Relaxed point defects in Cu2HgGeTe2Se2 (C2)

Each is one defect in a periodic cell, named by the atoms that it adds and removes. Nearby atoms may have rearranged, and its site needn't be the most stable one. Unless it was free, the lattice is the bulk crystal's, which may come from another functional.

Te in place of one Cu atom (Cu11Ge6Hg6Se12Te13, charge +2, atomic moments summing to 0.7 μB), loosely relaxed in r2SCAN+rVV10:
48
Lattice="-3.7353 8.9492 -5.3172 3.7353 8.9492 5.3172 5.3638 0 -10.6204" pbc="T T T"
Cu 2.885 5.866 -12.156
Cu 3.021 11.787 -12.086
Te 1.262 7.719 -11.47
Hg 5.464 8.908 -10.433
Te 3.113 4.604 -9.973
Te 3.209 10.516 -9.853
Cu 1.383 8.85 -9.185
Se 5.324 2.093 -8.627
Se -0.385 10.335 -8.592
Se 6.035 13.314 -8.56
Se 6.073 7.288 -8.44
Ge 4.064 6.032 -7.976
Ge 4.051 12.085 -7.955
Se 2.022 7.264 -7.506
Se 2.062 13.293 -7.317
Cu 0.147 5.907 -6.801
Cu 0.236 11.802 -6.814
Cu 6.538 8.858 -6.71
Te -1.457 7.705 -6.004
Te 4.816 10.568 -5.958
Te 4.946 4.603 -5.911
Hg 2.717 3.002 -5.367
Hg 2.801 8.721 -5.445
Hg 2.85 15.001 -5.355
Te 0.538 4.576 -4.654
Te 6.979 7.556 -4.591
Te 0.578 10.489 -4.65
Cu 5.115 11.884 -3.804
Cu 5.239 5.878 -3.72
Se 3.411 7.344 -3.227
Se 3.325 13.361 -3.242
Te -1.619 9.55 -2.911
Ge 1.377 0.117 -2.707
Ge 1.489 6.026 -2.7
Ge 7.575 9.216 -2.671
Ge 1.344 12.101 -2.685
Se -0.61 13.365 -2.083
Se 5.578 10.348 -2.046
Se -0.45 7.125 -1.856
Cu 3.825 8.847 -1.432
Hg -0.144 3.239 -0.664
Te 2.27 4.561 -0.689
Te 2.126 10.582 -0.714
Hg 0.167 15.005 -0.019
Te 4.318 7.522 0.664
Cu 2.489 11.882 1.443
Cu 2.522 5.899 1.474
Se 2.997 10.208 3.073

Te in place of one Hg atom (Cu12Ge6Hg5Se12Te13, charge +2), relaxed in r2SCAN+rVV10:
48
Lattice="-3.7353 8.9492 -5.3172 3.7353 8.9492 5.3172 5.3638 0 -10.6204" pbc="T T T"
Se 2.389 10.283 -13.548
Cu 2.866 5.945 -12.072
Cu 2.987 11.964 -11.994
Te 1.103 7.577 -11.225
Te 3.257 4.631 -9.954
Te 3.22 10.561 -9.888
Cu 1.42 8.934 -9.084
Se 6.06 7.382 -8.498
Se -0.405 10.375 -8.51
Se 5.984 13.373 -8.491
Ge 4.023 0.124 -7.902
Ge 4.089 6.132 -7.919
Ge 4.013 12.092 -7.942
Se 2.003 13.362 -7.457
Se 2.027 7.321 -7.448
Cu 0.174 5.975 -6.76
Cu 6.577 8.951 -6.786
Cu 0.17 11.975 -6.791
Te 4.867 4.603 -5.963
Te -1.595 7.638 -5.995
Te 4.832 10.602 -5.955
Hg 2.688 2.964 -5.313
Hg 2.688 8.893 -5.314
Hg 2.691 14.82 -5.314
Te 0.513 4.602 -4.655
Te 0.544 10.599 -4.668
Te 6.967 7.639 -4.63
Cu 5.2 5.978 -3.856
Cu -1.204 8.95 -3.839
Cu 5.194 11.976 -3.827
Se 3.348 7.327 -3.174
Se 3.367 13.365 -3.163
Ge 1.351 0.126 -2.723
Ge 1.286 6.139 -2.705
Ge 1.362 12.086 -2.684
Se -0.687 7.383 -2.126
Se 5.779 10.374 -2.114
Se -0.606 13.371 -2.131
Cu 3.955 8.934 -1.533
Te 2.118 4.637 -0.669
Te 2.153 10.56 -0.736
Te 0.004 2.607 -0.002
Hg 0.004 8.913 -0.002
Hg 0.006 14.912 -0.002
Te 4.274 7.571 0.604
Cu 2.392 11.964 1.367
Cu 2.512 5.944 1.454
Se 2.984 10.283 2.922

Te in place of one Hg atom (Cu12Ge6Hg5Se12Te13, charge +1, atomic moments summing to 0.7 μB), loosely relaxed in r2SCAN+rVV10:
48
Lattice="-3.7353 8.9492 -5.3172 3.7353 8.9492 5.3172 5.3638 0 -10.6204" pbc="T T T"
Se 2.387 10.252 -13.428
Ge 0.313 9.008 -13.14
Cu 2.962 5.937 -12.028
Cu 3.001 12.047 -11.976
Te 1.12 7.485 -11.165
Te 5.29 2.142 -10.561
Te 3.388 4.557 -9.949
Te 3.241 10.592 -9.895
Cu 1.423 8.97 -9.115
Se 6.03 7.389 -8.481
Se -0.423 10.368 -8.528
Se 5.978 13.41 -8.472
Ge 4.053 6.126 -7.947
Ge 4.014 12.102 -7.929
Se 1.976 13.357 -7.482
Se 2.029 7.373 -7.449
Cu 0.164 6.033 -6.776
Cu 6.569 8.979 -6.789
Cu 0.108 12.006 -6.823
Te 4.854 4.647 -5.955
Te -1.621 7.676 -6.001
Te 4.837 10.632 -5.931
Hg 2.683 2.981 -5.314
Hg 2.68 8.941 -5.319
Hg 2.679 14.752 -5.31
Te 0.529 4.661 -4.667
Te 0.528 10.633 -4.692
Te 6.991 7.664 -4.625
Cu 5.205 6.028 -3.845
Cu -1.197 8.975 -3.83
Cu 5.257 12.006 -3.799
Se 3.353 7.396 -3.192
Se 3.392 13.359 -3.139
Ge 1.346 6.137 -2.677
Ge 1.361 12.096 -2.694
Se -0.6 13.413 -2.168
Se -0.642 7.39 -2.144
Se 5.809 10.362 -2.1
Cu 3.961 8.969 -1.506
Te 1.987 4.571 -0.696
Te 2.146 10.596 -0.724
Hg 0.011 8.901 -0.005
Hg 0.006 14.905 -0.01
Te 4.257 7.502 0.553
Cu 2.421 5.938 1.384
Cu 2.394 12.051 1.359
Ge 5.066 9.034 2.52
Se 2.994 10.265 2.826

Te in place of one Ge atom (Cu12Ge5Hg6Se12Te13, charge +2), loosely relaxed in r2SCAN+rVV10:
48
Lattice="-3.7353 8.9492 -5.3172 3.7353 8.9492 5.3172 5.3638 0 -10.6204" pbc="T T T"
Se 2.758 10.432 -13.862
Cu 2.951 5.872 -12.077
Cu 2.989 11.95 -12.078
Te 1.221 7.548 -11.271
Hg 5.299 8.861 -10.596
Hg 5.382 14.975 -10.566
Te 3.214 4.548 -9.935
Te 3.213 10.605 -9.921
Cu 1.466 8.897 -9.148
Se 6.016 7.349 -8.505
Se -0.368 10.343 -8.533
Se 6.025 13.358 -8.511
Te 4.027 0.472 -7.964
Ge 4.025 6.087 -7.962
Ge 4.023 12.12 -7.963
Se 2.032 7.347 -7.421
Se 2.023 13.36 -7.415
Cu 0.205 5.939 -6.772
Cu 6.584 8.901 -6.78
Cu 0.216 11.905 -6.832
Te 4.835 4.549 -5.992
Te -1.55 7.612 -6.016
Te 4.835 10.606 -6.005
Hg 2.665 14.976 -5.359
Hg 2.625 2.893 -5.327
Hg 2.748 8.86 -5.332
Te 6.826 7.551 -4.658
Te 0.651 10.631 -4.679
Te 0.505 4.584 -4.639
Cu -0.96 8.872 -3.887
Cu 5.097 5.875 -3.848
Cu 5.057 11.951 -3.848
Se 3.306 7.335 -3.193
Se 3.303 13.432 -3.223
Ge 1.341 0.18 -2.654
Ge 1.341 6.038 -2.653
Ge 1.341 12.151 -2.654
Se -0.624 7.336 -2.117
Se 5.297 10.434 -2.065
Se -0.62 13.433 -2.083
Cu 3.651 8.873 -1.428
Te 2.178 4.582 -0.669
Te 2.034 10.628 -0.632
Hg 0.06 2.89 0.024
Te 4.231 7.613 0.706
Cu 2.478 5.938 1.464
Cu 2.467 11.903 1.52
Se 3.053 10.346 3.227

Te in place of one Ge atom (Cu12Ge5Hg6Se12Te13, charge +1, atomic moments summing to 0.8 μB), loosely relaxed in r2SCAN+rVV10:
48
Lattice="-3.7353 8.9492 -5.3172 3.7353 8.9492 5.3172 5.3638 0 -10.6204" pbc="T T T"
Se 2.784 10.425 -13.872
Cu 2.95 5.868 -12.074
Cu 3 11.947 -12.085
Te 1.219 7.555 -11.274
Hg 5.265 8.864 -10.591
Hg 5.38 14.982 -10.569
Te 3.212 4.546 -9.924
Te 3.186 10.606 -9.92
Cu 1.447 8.892 -9.138
Se 6.018 7.346 -8.509
Se -0.374 10.354 -8.53
Se 6.014 13.357 -8.511
Te 4.024 0.515 -7.965
Ge 4.025 6.09 -7.963
Ge 4.024 12.11 -7.963
Se 2.031 7.345 -7.418
Se 2.034 13.358 -7.417
Cu 0.201 5.936 -6.767
Cu 6.604 8.894 -6.79
Cu 0.226 11.906 -6.822
Te 4.836 4.546 -6.002
Te -1.551 7.614 -6.019
Te 4.863 10.604 -6.007
Hg 2.667 14.983 -5.358
Hg 2.618 2.891 -5.35
Hg 2.783 8.863 -5.337
Te 6.827 7.555 -4.655
Te 0.686 10.625 -4.678
Te 0.502 4.583 -4.636
Cu 5.096 5.869 -3.853
Cu -0.938 8.862 -3.898
Cu 5.047 11.947 -3.843
Se 3.305 7.328 -3.186
Se 3.296 13.435 -3.219
Ge 1.343 0.191 -2.653
Ge 1.341 6.04 -2.654
Ge 1.342 12.148 -2.653
Se -0.623 7.329 -2.123
Se 5.266 10.426 -2.056
Se -0.613 13.435 -2.088
Cu 3.626 8.862 -1.412
Te 2.183 4.584 -0.672
Te 2 10.623 -0.63
Hg 0.067 2.891 0.044
Te 4.234 7.615 0.712
Cu 2.482 5.937 1.459
Cu 2.459 11.906 1.514
Se 3.061 10.355 3.223

Cu in place of one Se atom (Cu13Ge6Hg6Se11Te12, charge +1), loosely relaxed in r2SCAN+rVV10:
48
Lattice="-3.7353 8.9492 -5.3172 3.7353 8.9492 5.3172 5.3638 0 -10.6204" pbc="T T T"
Cu 2.49 9.612 -12.716
Cu 2.997 12.006 -12.157
Cu 2.872 5.901 -12.044
Te 1.068 7.64 -11.433
Hg 5.371 8.884 -10.607
Hg 5.344 14.901 -10.567
Te 3.503 4.446 -10.014
Te 3.116 10.522 -10.043
Hg 6.016 2.311 -9.478
Cu 1.286 8.882 -9.197
Se 6.041 7.396 -8.507
Se -0.446 10.374 -8.501
Se 6.01 13.334 -8.502
Ge 3.962 0.261 -8.139
Ge 4.016 6.09 -8.085
Ge 3.994 12.092 -8.034
Se 2.015 7.357 -7.506
Se 2.01 13.388 -7.438
Cu 6.654 8.99 -6.806
Cu 0.16 11.997 -6.808
Cu 0.184 6.001 -6.74
Te 4.803 4.566 -6.083
Te -1.634 7.659 -5.974
Te 4.814 10.599 -6.027
Hg 2.748 8.818 -5.351
Hg 2.606 2.919 -5.321
Hg 2.614 14.831 -5.243
Te 6.858 7.571 -4.682
Te 0.626 10.618 -4.695
Te 0.49 4.631 -4.624
Cu 5.101 5.861 -3.907
Cu -1.219 9.096 -3.904
Cu 5.242 11.994 -3.902
Se 3.326 7.323 -3.172
Se 3.413 13.383 -3.168
Ge 1.388 12.113 -2.672
Ge 1.235 0.223 -2.631
Ge 1.275 6.101 -2.613
Se -0.768 7.462 -2.176
Se 5.679 10.384 -2.171
Se -0.587 13.434 -2.18
Cu 3.86 8.952 -1.512
Te 2.125 10.616 -0.652
Te 1.986 4.51 -0.628
Te 4.278 7.643 0.643
Cu 2.484 5.987 1.362
Cu 2.502 11.887 1.566
Se 3.124 10.48 3.399

Cu in place of one Se atom (Cu13Ge6Hg6Se11Te12, charge -1), loosely relaxed in r2SCAN+rVV10:
48
Lattice="-3.7353 8.9492 -5.3172 3.7353 8.9492 5.3172 5.3638 0 -10.6204" pbc="T T T"
Cu 2.448 9.589 -12.656
Cu 3.075 11.961 -12.179
Cu 2.899 5.877 -11.98
Te 1.063 7.637 -11.502
Hg 5.363 8.865 -10.575
Hg 5.351 14.995 -10.497
Te 3.104 10.499 -10.08
Te 3.542 4.397 -9.981
Hg 6.167 2.326 -9.409
Cu 1.281 8.828 -9.258
Se 6.03 7.361 -8.488
Se -0.426 10.36 -8.536
Se 6.044 13.369 -8.488
Ge 3.926 0.469 -8.261
Ge 4.006 6.045 -8.052
Ge 4.005 12.11 -8.076
Se 2.023 7.356 -7.505
Se 1.978 13.351 -7.455
Cu 6.652 8.978 -6.811
Cu 0.128 11.956 -6.815
Cu 0.173 6.021 -6.733
Te 4.827 4.503 -6.076
Te 4.836 10.637 -6.054
Te -1.606 7.722 -5.935
Hg 2.599 2.869 -5.42
Hg 2.803 8.844 -5.386
Hg 2.592 14.857 -5.334
Te 6.809 7.564 -4.677
Te 0.682 10.62 -4.681
Te 0.516 4.621 -4.637
Cu 5.088 5.846 -3.908
Cu 5.213 12.024 -3.908
Cu -1.19 9.149 -3.807
Se 3.3 7.326 -3.207
Se 3.398 13.436 -3.19
Ge 1.405 12.134 -2.664
Ge 1.249 0.24 -2.631
Ge 1.285 6.109 -2.629
Se -0.756 7.443 -2.151
Se 5.513 10.348 -2.188
Se -0.542 13.461 -2.113
Cu 3.772 8.887 -1.455
Te 1.996 4.522 -0.661
Te 2.088 10.615 -0.632
Te 4.239 7.613 0.696
Cu 2.462 5.93 1.398
Cu 2.507 11.901 1.564
Se 3.116 10.474 3.386

Cu in place of one Se atom (Cu13Ge6Hg6Se11Te12, charge -3), loosely relaxed in r2SCAN+rVV10:
48
Lattice="-3.7353 8.9492 -5.3172 3.7353 8.9492 5.3172 5.3638 0 -10.6204" pbc="T T T"
Cu 2.441 10.181 -13.045
Cu 3.167 12.384 -12.078
Cu 3.012 5.937 -11.972
Te 0.908 7.277 -11.297
Hg 5.299 8.891 -10.564
Te 2.963 10.371 -10.604
Hg 5.378 14.893 -10.332
Te 3.539 4.456 -9.945
Cu 1.244 8.858 -9.347
Se -0.429 10.347 -8.5
Se 5.979 7.445 -8.435
Se 6.097 13.318 -8.375
Ge 3.965 11.945 -8.204
Ge 3.971 6.118 -8.016
Ge 4.104 0.179 -7.886
Se 1.995 7.462 -7.515
Se 1.945 13.304 -7.486
Cu 0.074 11.997 -6.824
Cu 0.205 6.055 -6.748
Cu 6.655 9.009 -6.713
Te 4.789 4.613 -6.011
Te -1.642 7.658 -5.998
Te 4.872 10.685 -5.958
Hg 2.65 2.816 -5.406
Hg 2.825 8.942 -5.39
Hg 2.501 14.655 -5.289
Te 0.58 4.637 -4.678
Te 0.647 10.672 -4.703
Te 6.92 7.606 -4.588
Cu -1.248 9.171 -3.977
Cu 5.126 5.937 -3.849
Cu 5.273 12.05 -3.841
Se 3.288 7.388 -3.24
Se 3.391 13.359 -3.106
Ge 1.255 0.166 -2.705
Ge 1.264 6.179 -2.684
Ge 1.372 12.115 -2.636
Se -0.739 7.513 -2.247
Se 5.671 10.314 -2.179
Se -0.444 13.65 -2.198
Cu 3.853 8.934 -1.52
Te 1.935 4.617 -0.732
Te 2.095 10.575 -0.637
Hg 0.592 2.175 0.592
Te 4.208 7.611 0.619
Cu 2.341 6.024 1.327
Cu 2.537 11.943 1.474
Se 3.111 10.44 3.257

Cu in place of one Te atom (Cu13Ge6Hg6Se12Te11, charge +1), relaxed in r2SCAN+rVV10:
48
Lattice="-3.7353 8.9492 -5.3172 3.7353 8.9492 5.3172 5.3638 0 -10.6204" pbc="T T T"
Se 2.138 10.317 -13.886
Cu 2.857 11.772 -12.17
Cu 2.892 5.956 -12.084
Te 1.086 7.587 -11.301
Hg 5.254 3.034 -10.676
Hg 5.259 8.906 -10.606
Te 3.094 10.616 -9.943
Te 3.2 4.677 -9.844
Cu 1.367 8.877 -9.086
Se 6.001 7.361 -8.526
Se -0.413 10.373 -8.542
Se 6.095 13.356 -8.515
Ge 4.062 12.115 -7.997
Ge 4.156 5.939 -7.711
Se 2.094 7.292 -7.412
Se 2 13.304 -7.449
Cu 6.592 8.964 -6.882
Cu 0.155 11.875 -6.779
Cu 0.227 5.921 -6.735
Te -1.579 7.588 -6.006
Te 4.829 10.611 -6.002
Cu 5.244 4.778 -5.941
Hg 3.246 3.293 -5.378
Hg 2.629 8.956 -5.416
Hg 2.724 14.818 -5.279
Te 6.845 7.539 -4.751
Te 0.707 4.534 -4.659
Te 0.477 10.583 -4.618
Cu -1.335 8.962 -3.862
Cu 5.189 11.908 -3.805
Cu 5.127 5.989 -3.691
Se 3.301 7.425 -3.245
Se 3.312 13.311 -3.148
Ge 1.334 0.146 -2.678
Ge 1.323 6.126 -2.67
Ge 7.622 9.032 -2.652
Ge 1.276 12.076 -2.621
Se -0.682 7.382 -2.163
Se -0.806 13.352 -2.1
Se 5.788 10.44 -2.009
Cu 3.971 8.944 -1.477
Te 2.143 4.619 -0.689
Te 2.107 10.521 -0.686
Hg 0.004 14.883 0.006
Te 4.28 7.569 0.656
Cu 2.541 11.903 1.396
Cu 2.469 5.968 1.453
Se 3.078 10.367 3.172

Cu in place of one Te atom (Cu13Ge6Hg6Se12Te11, charge -3), loosely relaxed in r2SCAN+rVV10:
48
Lattice="-3.7353 8.9492 -5.3172 3.7353 8.9492 5.3172 5.3638 0 -10.6204" pbc="T T T"
Se 2.118 10.28 -13.829
Se 3.847 13.567 -12.557
Cu 2.903 5.877 -12.071
Cu 2.435 11.745 -11.985
Te 1.087 7.539 -11.337
Te 3.317 4.641 -9.869
Te 3.099 10.534 -9.899
Cu 1.292 8.866 -9.128
Se 5.849 7.634 -8.763
Se -0.491 10.365 -8.594
Se 6.112 13.267 -8.515
Ge 4.045 12.067 -7.968
Ge 4.182 6.115 -7.767
Se 2.028 7.339 -7.465
Se 2.025 13.281 -7.339
Cu 6.55 8.882 -6.853
Cu 0.165 11.788 -6.775
Cu 0.294 5.833 -6.724
Cu 5.566 5.205 -6.085
Te -1.558 7.491 -6.004
Te 4.85 10.557 -5.97
Hg 2.535 8.98 -5.435
Hg 3.742 3.711 -5.146
Hg 2.762 14.8 -5.129
Te 6.83 7.36 -4.783
Te 0.749 4.456 -4.628
Te 0.494 10.632 -4.518
Cu -1.348 8.956 -3.896
Cu 5.373 11.791 -3.794
Cu 5.023 5.82 -3.724
Se 3.291 7.395 -3.241
Se 3.575 13.238 -3.179
Ge 1.363 0.076 -2.68
Ge 1.315 6.089 -2.702
Ge 7.57 8.962 -2.699
Ge 1.254 12.482 -2.578
Se -0.704 7.345 -2.208
Se 5.82 10.382 -1.952
Cu 4.005 8.891 -1.465
Te 2.201 10.626 -0.801
Te 2.191 4.623 -0.689
Hg -0.037 9.139 -0.281
Hg 0.077 14.696 -0.099
Hg 0 2.949 -0.047
Te 4.23 7.477 0.701
Cu 2.202 6.034 1.446
Cu 2.593 11.814 1.427
Se 3.094 10.27 3.213

Cu in place of one Ge atom (Cu13Ge5Hg6Se12Te12, charge -3), loosely relaxed in r2SCAN+rVV10:
48
Lattice="-3.7353 8.9492 -5.3172 3.7353 8.9492 5.3172 5.3638 0 -10.6204" pbc="T T T"
Se 2.313 10.306 -13.731
Cu 2.91 11.91 -12.099
Cu 2.853 5.979 -12.045
Te 1.087 7.675 -11.382
Hg 5.308 8.894 -10.601
Hg 5.233 14.966 -10.613
Hg 5.438 2.83 -10.427
Te 3.233 4.569 -9.954
Te 3.167 10.587 -9.922
Cu 1.385 8.889 -9.18
Se 6.02 7.365 -8.491
Se -0.398 10.386 -8.52
Se 6.044 13.384 -8.498
Cu 4.025 0.221 -7.964
Ge 4.025 6.078 -7.964
Ge 4.024 12.131 -7.966
Se 2.029 7.364 -7.436
Se 2.005 13.382 -7.429
Cu 0.197 5.943 -6.764
Cu 0.213 11.915 -6.775
Cu 6.655 8.887 -6.742
Te 4.816 4.572 -5.972
Te -1.583 7.607 -6.002
Te 4.877 10.588 -6.008
Hg 2.611 2.836 -5.506
Hg 2.74 8.894 -5.327
Hg 2.818 14.962 -5.315
Te 0.549 4.609 -4.616
Te 0.578 10.562 -4.64
Te 6.964 7.675 -4.545
Cu 5.2 5.979 -3.88
Cu -1.263 8.946 -3.847
Cu 5.142 11.905 -3.83
Se 3.362 7.379 -3.171
Se 3.324 13.354 -3.18
Ge 1.342 0.181 -2.655
Ge 1.343 6.144 -2.654
Ge 1.343 12.092 -2.655
Se 5.736 10.303 -2.196
Se -0.676 7.379 -2.138
Se -0.637 13.356 -2.127
Cu 3.946 8.944 -1.459
Te 2.134 4.609 -0.692
Te 2.106 10.563 -0.667
Te 4.268 7.604 0.694
Cu 2.486 5.943 1.456
Cu 2.469 11.915 1.469
Se 3.078 10.381 3.212

Cu in place of one Ge atom (Cu13Ge5Hg6Se12Te12, charge -2, atomic moments summing to 0.8 μB), loosely relaxed in r2SCAN+rVV10:
48
Lattice="-3.7353 8.9492 -5.3172 3.7353 8.9492 5.3172 5.3638 0 -10.6204" pbc="T T T"
Se 2.297 10.319 -13.716
Cu 2.921 11.925 -12.102
Cu 2.868 5.971 -12.037
Te 1.105 7.671 -11.371
Hg 5.319 8.89 -10.602
Hg 5.229 14.959 -10.592
Hg 5.434 2.829 -10.432
Te 3.237 4.565 -9.95
Te 3.186 10.594 -9.929
Cu 1.41 8.906 -9.172
Se 6.026 7.361 -8.492
Se -0.4 10.378 -8.528
Se 6.041 13.385 -8.492
Cu 4.026 0.19 -7.964
Ge 4.025 6.078 -7.963
Ge 4.025 12.123 -7.964
Se 2.024 7.361 -7.435
Se 2.008 13.383 -7.437
Cu 0.187 5.946 -6.755
Cu 6.637 8.904 -6.753
Cu 0.222 11.914 -6.785
Te 4.813 4.565 -5.976
Te -1.596 7.607 -5.988
Te 4.862 10.595 -5.999
Hg 2.616 2.831 -5.501
Hg 2.729 8.891 -5.326
Hg 2.82 14.955 -5.336
Te 0.552 4.591 -4.62
Te 6.939 7.673 -4.553
Te 0.565 10.566 -4.639
Cu 5.181 5.972 -3.888
Cu -1.269 8.961 -3.836
Cu 5.128 11.924 -3.825
Se 3.359 7.379 -3.171
Se 3.319 13.37 -3.187
Ge 1.343 0.172 -2.656
Ge 1.342 6.128 -2.654
Ge 1.343 12.094 -2.654
Se 5.75 10.314 -2.213
Se -0.677 7.38 -2.139
Se -0.632 13.37 -2.117
Cu 3.952 8.957 -1.471
Te 2.133 4.593 -0.69
Te 2.121 10.565 -0.669
Te 4.279 7.605 0.681
Cu 2.497 5.944 1.447
Cu 2.461 11.915 1.478
Se 3.083 10.376 3.218

Hg in place of one Se atom (Cu12Ge6Hg7Se11Te12, charge +2), relaxed in r2SCAN+rVV10:
48
Lattice="-3.7353 8.9492 -5.3172 3.7353 8.9492 5.3172 5.3638 0 -10.6204" pbc="T T T"
Hg 2.647 10.55 -13.792
Cu 2.807 5.93 -12.076
Cu 3.135 12.24 -11.751
Te 1.075 7.638 -11.352
Hg 5.345 8.872 -10.577
Hg 5.313 14.856 -10.511
Te 3.151 4.592 -9.912
Te 3.19 10.536 -9.91
Cu 1.376 8.898 -9.166
Se 6.027 7.351 -8.487
Se -0.396 10.34 -8.46
Se 6.01 13.287 -8.46
Ge 4.01 0.201 -8.028
Ge 4.018 6.109 -7.958
Ge 4.013 12.041 -7.919
Se 1.992 7.347 -7.452
Se 2.046 13.347 -7.381
Cu 0.224 11.929 -6.791
Cu 0.188 5.946 -6.723
Cu 6.572 8.843 -6.716
Te 4.758 4.551 -5.984
Te -1.634 7.561 -5.946
Te 4.835 10.542 -5.945
Hg 2.591 2.834 -5.281
Hg 2.725 8.806 -5.321
Hg 2.738 14.856 -5.251
Te 0.605 10.59 -4.655
Te 0.509 4.573 -4.607
Te 6.876 7.522 -4.58
Cu -0.868 8.753 -3.884
Cu 5.092 5.841 -3.816
Cu 5.109 11.877 -3.791
Se 3.34 7.339 -3.156
Se 3.348 13.343 -3.135
Ge 1.333 0.138 -2.612
Ge 1.34 6.068 -2.638
Ge 1.37 12.06 -2.622
Se -0.56 13.445 -2.17
Se -0.67 7.312 -2.056
Se 5.699 10.319 -2.106
Cu 3.871 8.913 -1.454
Te 2.173 4.587 -0.646
Te 2.124 10.557 -0.632
Hg -0.099 3.047 -0.171
Te 4.318 7.605 0.679
Cu 2.499 6.006 1.416
Cu 2.479 11.87 1.532
Se 3.023 10.278 3.235

Hg in place of one Se atom (Cu12Ge6Hg7Se11Te12, charge -2), loosely relaxed in r2SCAN+rVV10:
48
Lattice="-3.7353 8.9492 -5.3172 3.7353 8.9492 5.3172 5.3638 0 -10.6204" pbc="T T T"
Hg 3.119 10.333 -13.219
Cu 2.862 5.984 -12.031
Cu 3.197 12.455 -11.687
Te 0.993 7.611 -11.407
Hg 5.31 8.864 -10.596
Hg 5.306 14.94 -10.389
Hg 5.388 2.22 -10.2
Te 3.335 4.567 -9.972
Te 3.201 10.641 -9.942
Cu 1.381 8.943 -9.285
Se 5.953 7.34 -8.498
Se -0.437 10.337 -8.522
Se 6.014 13.327 -8.41
Ge 4.107 0.486 -8.102
Ge 3.928 6.106 -8.011
Ge 3.959 12.096 -7.886
Se 1.967 7.443 -7.493
Se 1.938 13.375 -7.417
Cu 0.081 11.983 -6.854
Cu 0.17 6.013 -6.803
Cu 6.625 8.888 -6.82
Te 4.701 4.592 -5.994
Te -1.667 7.615 -6.033
Te 4.885 10.575 -5.961
Hg 2.565 2.779 -5.399
Hg 2.775 8.831 -5.333
Hg 2.706 14.902 -5.31
Te 0.69 10.673 -4.755
Te 0.532 4.626 -4.694
Te 6.874 7.643 -4.611
Cu -0.705 8.762 -4.021
Cu 5.141 5.931 -3.859
Cu 5.176 12.014 -3.875
Se 3.308 7.326 -3.188
Se 3.338 13.373 -3.182
Ge 1.347 12.116 -2.663
Ge 1.345 6.019 -2.632
Se -0.635 7.333 -2.159
Se 5.579 10.349 -2.197
Se -0.511 13.601 -2.178
Cu 3.835 8.909 -1.495
Te 1.89 4.433 -0.681
Te 2.057 10.57 -0.677
Te 4.194 7.56 0.608
Cu 2.365 5.93 1.289
Cu 2.461 11.965 1.411
Ge 4.983 9.097 2.573
Se 3.009 10.343 3.07

Hg in place of one Se atom (Cu12Ge6Hg7Se11Te12, charge +1, atomic moments summing to 0.8 μB), relaxed in r2SCAN+rVV10:
48
Lattice="-3.7353 8.9492 -5.3172 3.7353 8.9492 5.3172 5.3638 0 -10.6204" pbc="T T T"
Hg 2.721 10.612 -13.811
Cu 2.814 5.918 -12.068
Cu 3.156 12.219 -11.739
Te 1.065 7.623 -11.358
Hg 5.324 8.861 -10.564
Hg 5.298 14.907 -10.49
Te 3.151 4.575 -9.907
Te 3.172 10.526 -9.894
Cu 1.357 8.872 -9.169
Se 6.018 7.328 -8.478
Se -0.399 10.343 -8.467
Se 6.013 13.295 -8.471
Ge 4.035 0.279 -8.043
Ge 4.01 6.086 -7.945
Ge 4.014 12.057 -7.929
Se 1.992 7.339 -7.44
Se 2.05 13.351 -7.388
Cu 0.228 11.927 -6.8
Cu 0.186 5.939 -6.711
Cu 6.577 8.837 -6.722
Te 4.76 4.517 -5.982
Te 4.86 10.562 -5.961
Te -1.623 7.574 -5.945
Hg 2.575 2.811 -5.324
Hg 2.754 8.82 -5.33
Hg 2.739 14.869 -5.249
Te 0.646 10.607 -4.66
Te 0.502 4.564 -4.6
Te 6.857 7.54 -4.568
Cu -0.83 8.77 -3.895
Cu 5.094 5.84 -3.832
Cu 5.091 11.876 -3.79
Se 3.332 7.329 -3.169
Se 3.338 13.344 -3.123
Ge 1.334 0.147 -2.614
Ge 1.332 6.082 -2.648
Ge 1.365 12.066 -2.603
Se -0.683 7.319 -2.069
Se 5.642 10.294 -2.109
Se -0.547 13.464 -2.134
Cu 3.858 8.868 -1.435
Te 2.185 4.602 -0.668
Te 2.103 10.528 -0.632
Hg -0.08 3.045 -0.163
Te 4.302 7.59 0.707
Cu 2.491 5.981 1.426
Cu 2.465 11.858 1.517
Se 3.021 10.283 3.23

Hg in place of one Se atom (Cu12Ge6Hg7Se11Te12, charge -1, atomic moments summing to 0.7 μB), relaxed in r2SCAN+rVV10:
48
Lattice="-3.7353 8.9492 -5.3172 3.7353 8.9492 5.3172 5.3638 0 -10.6204" pbc="T T T"
Hg 3.133 10.329 -13.255
Cu 2.835 6.024 -12.114
Cu 3.198 12.408 -11.659
Te 1.056 7.74 -11.504
Hg 5.305 8.895 -10.601
Hg 5.294 14.933 -10.443
Hg 5.219 2.406 -10.117
Te 3.223 4.641 -10.004
Te 3.2 10.645 -9.871
Cu 1.374 8.931 -9.28
Se 5.982 7.336 -8.529
Se -0.427 10.336 -8.511
Se 6.007 13.328 -8.441
Ge 4.032 0.491 -8.259
Ge 3.955 6.109 -8.014
Ge 3.967 12.123 -7.861
Se 1.996 7.437 -7.496
Se 1.954 13.394 -7.39
Cu 0.212 5.992 -6.807
Cu 6.622 8.888 -6.84
Cu 0.118 11.964 -6.828
Te 4.701 4.547 -6.028
Te -1.639 7.585 -6.017
Te 4.868 10.556 -5.98
Hg 2.553 2.767 -5.379
Hg 2.781 8.788 -5.294
Hg 2.766 15.012 -5.345
Te 0.514 4.598 -4.685
Te 6.825 7.583 -4.658
Te 0.71 10.648 -4.726
Cu -0.685 8.729 -4.007
Cu 5.103 5.867 -3.881
Cu 5.135 11.992 -3.897
Se 3.336 13.411 -3.222
Se 3.312 7.28 -3.141
Ge 1.264 0.158 -2.687
Ge 1.371 12.13 -2.666
Ge 1.342 5.965 -2.615
Se 5.577 10.358 -2.211
Se -0.524 13.554 -2.177
Se -0.6 7.317 -2.134
Cu 3.834 8.909 -1.483
Te 2.076 10.584 -0.679
Te 1.912 4.388 -0.642
Te 4.218 7.584 0.64
Cu 2.399 5.924 1.293
Cu 2.459 11.925 1.461
Se 3.035 10.363 3.175
